Relaxed structures from a DFT study of the reaction PH2* + H* → PH* + H2(g) (elimination from an adsorbed fragment; the group's H leaves with the other site's H, and its P atom bonds to that site) at neighbouring atoms of two dimers in one row (Si-PH2 and Si-H) on otherwise H-covered Si(001)-2×1

They can include metastable forms and reference structures, such as a clean host or a free molecule. Learned potentials proposed many of the starting structures, and made any amorphous part.

A slab (H49PSi112), relaxed in r2SCAN+rVV10 with the first 64 atoms held:
162
Lattice="15.3748 0 0 0 15.3748 0 0 0 25" pbc="T T F"
H 1.922 0.789 6
H 5.766 0.789 6
H 9.609 0.789 6
H 13.453 0.789 6
H 1.922 3.055 6
H 5.766 3.055 6
H 9.609 3.055 6
H 13.453 3.055 6
H 1.922 4.633 6
H 5.766 4.633 6
H 9.609 4.633 6
H 13.453 4.633 6
H 1.922 6.899 6
H 5.766 6.899 6
H 9.609 6.899 6
H 13.453 6.899 6
H 1.922 8.476 6
H 5.766 8.476 6
H 9.609 8.476 6
H 13.453 8.476 6
H 1.922 10.742 6
H 5.766 10.742 6
H 9.609 10.742 6
H 13.453 10.742 6
H 1.922 12.32 6
H 5.766 12.32 6
H 9.609 12.32 6
H 13.453 12.32 6
H 1.922 14.586 6
H 5.766 14.586 6
H 9.609 14.586 6
H 13.453 14.586 6
Si 1.922 1.922 6.968
Si 5.766 1.922 6.968
Si 9.609 1.922 6.968
Si 13.453 1.922 6.968
Si 1.922 5.766 6.968
Si 5.766 5.766 6.968
Si 9.609 5.766 6.968
Si 13.453 5.766 6.968
Si 1.922 9.609 6.968
Si 5.766 9.609 6.968
Si 9.609 9.609 6.968
Si 13.453 9.609 6.968
Si 1.922 13.453 6.968
Si 5.766 13.453 6.968
Si 9.609 13.453 6.968
Si 13.453 13.453 6.968
Si 0 1.922 8.327
Si 3.844 1.922 8.327
Si 7.687 1.922 8.327
Si 11.531 1.922 8.327
Si 0 5.766 8.327
Si 3.844 5.766 8.327
Si 7.687 5.766 8.327
Si 11.531 5.766 8.327
Si 0 9.609 8.327
Si 3.844 9.609 8.327
Si 7.687 9.609 8.327
Si 11.531 9.609 8.327
Si 0 13.453 8.327
Si 3.844 13.453 8.327
Si 7.687 13.453 8.327
Si 11.531 13.453 8.327
Si 3.876 0 9.684
Si 7.654 0 9.684
Si 11.564 0 9.684
Si 15.342 0 9.684
Si 3.876 3.843 9.684
Si 7.654 3.844 9.684
Si 11.564 3.843 9.684
Si 15.342 3.844 9.684
Si 3.876 7.687 9.683
Si 7.654 7.687 9.684
Si 11.565 7.687 9.683
Si 15.342 7.687 9.684
Si 3.876 11.531 9.684
Si 7.654 11.531 9.684
Si 11.565 11.531 9.683
Si 15.342 11.531 9.684
Si 1.922 0 10.958
Si 9.609 0 10.959
Si 1.922 3.844 10.958
Si 9.609 3.844 10.957
Si 1.922 7.687 10.959
Si 9.61 7.687 10.956
Si 1.922 11.53 10.959
Si 9.61 11.531 10.957
Si 5.765 0 11.126
Si 13.452 0 11.127
Si 5.764 3.844 11.125
Si 13.453 3.843 11.125
Si 5.764 7.688 11.124
Si 13.453 7.687 11.126
Si 5.765 11.531 11.125
Si 13.453 11.531 11.125
Si 1.921 1.922 12.274
Si 9.609 1.922 12.274
Si 1.923 5.766 12.275
Si 9.612 5.766 12.273
Si 1.924 9.609 12.275
Si 9.613 9.609 12.272
Si 1.922 13.453 12.274
Si 9.609 13.452 12.274
Si 5.764 1.922 12.527
Si 13.453 1.922 12.528
Si 5.762 5.766 12.526
Si 13.455 5.764 12.527
Si 5.762 9.609 12.526
Si 13.455 9.61 12.527
Si 5.764 13.453 12.527
Si 13.453 13.452 12.528
Si 0.109 1.922 13.768
Si 3.734 1.922 13.768
Si 7.795 1.923 13.767
Si 11.421 1.922 13.768
Si 0.11 5.765 13.767
Si 3.734 5.767 13.771
Si 7.795 5.769 13.759
Si 11.424 5.766 13.767
Si 0.11 9.609 13.767
Si 3.734 9.607 13.771
Si 7.797 9.606 13.758
Si 11.424 9.609 13.768
Si 0.109 13.452 13.768
Si 3.734 13.453 13.768
Si 7.796 13.452 13.767
Si 11.421 13.452 13.769
Si 0.718 0 14.987
Si 3.126 0 14.987
Si 8.404 0 14.987
Si 10.812 0 14.987
Si 0.718 3.844 14.987
Si 3.127 3.844 14.988
Si 8.403 3.847 14.983
Si 10.812 3.845 14.987
Si 0.717 7.687 14.986
Si 3.125 7.687 14.994
Si 8.399 7.688 14.986
Si 10.81 7.687 14.983
Si 0.718 11.531 14.987
Si 3.127 11.531 14.988
Si 8.403 11.527 14.983
Si 10.812 11.529 14.987
H 0.182 0 16.381
H 3.661 0 16.381
H 7.868 0 16.381
H 11.347 0 16.381
H 0.182 3.844 16.381
H 3.662 3.843 16.382
H 7.867 3.846 16.377
H 11.344 3.846 16.382
H 0.178 7.687 16.379
H 3.654 7.687 16.389
H 11.331 7.687 16.383
H 0.182 11.53 16.381
H 3.662 11.533 16.382
H 7.867 11.525 16.378
H 11.344 11.529 16.382
P 7.383 7.687 17.014
H 8.144 6.604 17.533
H 8.234 8.673 17.584

A slab (H47PSi112), relaxed in r2SCAN+rVV10 with the first 64 atoms held:
160
Lattice="15.3748 0 0 0 15.3748 0 0 0 25" pbc="T T F"
H 1.922 0.789 6
H 5.766 0.789 6
H 9.609 0.789 6
H 13.453 0.789 6
H 1.922 3.055 6
H 5.766 3.055 6
H 9.609 3.055 6
H 13.453 3.055 6
H 1.922 4.633 6
H 5.766 4.633 6
H 9.609 4.633 6
H 13.453 4.633 6
H 1.922 6.899 6
H 5.766 6.899 6
H 9.609 6.899 6
H 13.453 6.899 6
H 1.922 8.476 6
H 5.766 8.476 6
H 9.609 8.476 6
H 13.453 8.476 6
H 1.922 10.742 6
H 5.766 10.742 6
H 9.609 10.742 6
H 13.453 10.742 6
H 1.922 12.32 6
H 5.766 12.32 6
H 9.609 12.32 6
H 13.453 12.32 6
H 1.922 14.586 6
H 5.766 14.586 6
H 9.609 14.586 6
H 13.453 14.586 6
Si 1.922 1.922 6.968
Si 5.766 1.922 6.968
Si 9.609 1.922 6.968
Si 13.453 1.922 6.968
Si 1.922 5.766 6.968
Si 5.766 5.766 6.968
Si 9.609 5.766 6.968
Si 13.453 5.766 6.968
Si 1.922 9.609 6.968
Si 5.766 9.609 6.968
Si 9.609 9.609 6.968
Si 13.453 9.609 6.968
Si 1.922 13.453 6.968
Si 5.766 13.453 6.968
Si 9.609 13.453 6.968
Si 13.453 13.453 6.968
Si 0 1.922 8.327
Si 3.844 1.922 8.327
Si 7.687 1.922 8.327
Si 11.531 1.922 8.327
Si 0 5.766 8.327
Si 3.844 5.766 8.327
Si 7.687 5.766 8.327
Si 11.531 5.766 8.327
Si 0 9.609 8.327
Si 3.844 9.609 8.327
Si 7.687 9.609 8.327
Si 11.531 9.609 8.327
Si 0 13.453 8.327
Si 3.844 13.453 8.327
Si 7.687 13.453 8.327
Si 11.531 13.453 8.327
Si 15.331 -0.001 9.689
Si 3.879 3.848 9.694
Si 7.651 3.847 9.695
Si 15.331 3.845 9.689
Si 11.538 3.853 9.707
Si 3.871 7.679 9.673
Si 7.656 7.682 9.674
Si 11.593 7.669 9.661
Si 15.351 7.685 9.681
Si 3.871 11.539 9.673
Si 7.656 11.536 9.674
Si 11.593 11.549 9.661
Si 15.351 11.534 9.681
Si 3.879 15.371 9.695
Si 7.651 15.372 9.695
Si 11.539 15.366 9.707
Si 9.637 7.636 10.901
Si 9.637 11.583 10.901
Si 1.915 0.001 10.959
Si 1.915 3.843 10.959
Si 9.58 3.867 11.011
Si 1.927 7.686 10.959
Si 1.927 11.533 10.959
Si 9.58 15.352 11.011
Si 13.438 3.847 11.138
Si 5.771 3.852 11.15
Si 5.756 7.664 11.101
Si 13.467 7.679 11.12
Si 13.467 11.54 11.119
Si 5.756 11.555 11.101
Si 5.771 15.366 11.15
Si 13.438 15.371 11.138
Si 9.748 9.609 12.07
Si 1.913 1.922 12.277
Si 9.589 1.922 12.3
Si 1.912 5.764 12.275
Si 1.949 9.609 12.273
Si 1.912 13.454 12.276
Si 9.561 5.809 12.352
Si 5.743 9.609 12.433
Si 9.56 13.41 12.352
Si 5.762 1.922 12.542
Si 13.436 1.922 12.54
Si 13.436 5.772 12.544
Si 13.496 9.609 12.498
Si 13.436 13.446 12.544
Si 5.774 5.782 12.566
Si 5.773 13.436 12.566
Si 7.883 9.609 13.379
Si 11.456 9.609 13.683
Si 0.099 1.922 13.771
Si 3.725 1.922 13.772
Si 7.783 1.922 13.799
Si 11.404 1.922 13.79
Si 0.102 5.769 13.774
Si 3.724 5.764 13.767
Si 11.403 5.787 13.805
Si 0.134 9.609 13.759
Si 3.765 9.61 13.77
Si 0.102 13.449 13.774
Si 11.402 13.431 13.805
Si 3.724 13.454 13.767
Si 7.756 5.867 13.919
Si 7.755 13.352 13.919
Si 8.406 7.979 14.945
Si 8.406 11.239 14.944
Si 0.71 -0.001 14.991
Si 3.118 -0.001 14.991
Si 0.71 3.844 14.991
Si 3.118 3.844 14.991
Si 8.385 3.861 15.032
Si 10.797 3.852 15.011
Si 0.727 7.691 14.988
Si 3.136 7.689 14.986
Si 10.801 7.755 14.962
Si 0.727 11.527 14.988
Si 3.136 11.53 14.987
Si 10.8 11.463 14.963
Si 8.384 15.357 15.032
Si 10.797 15.366 15.011
H 6.444 9.61 16.206
H 0.175 -0.001 16.385
H 7.882 0.04 16.437
H 11.335 -0.001 16.403
H 0.175 3.845 16.385
H 3.654 3.846 16.384
H 7.883 3.803 16.437
H 11.336 3.846 16.403
H 0.192 7.704 16.381
H 3.674 7.687 16.379
H 11.334 7.827 16.355
H 11.334 11.391 16.355
H 0.192 11.513 16.382
H 3.674 11.532 16.38
H 3.655 15.373 16.384
P 7.816 9.61 16.608
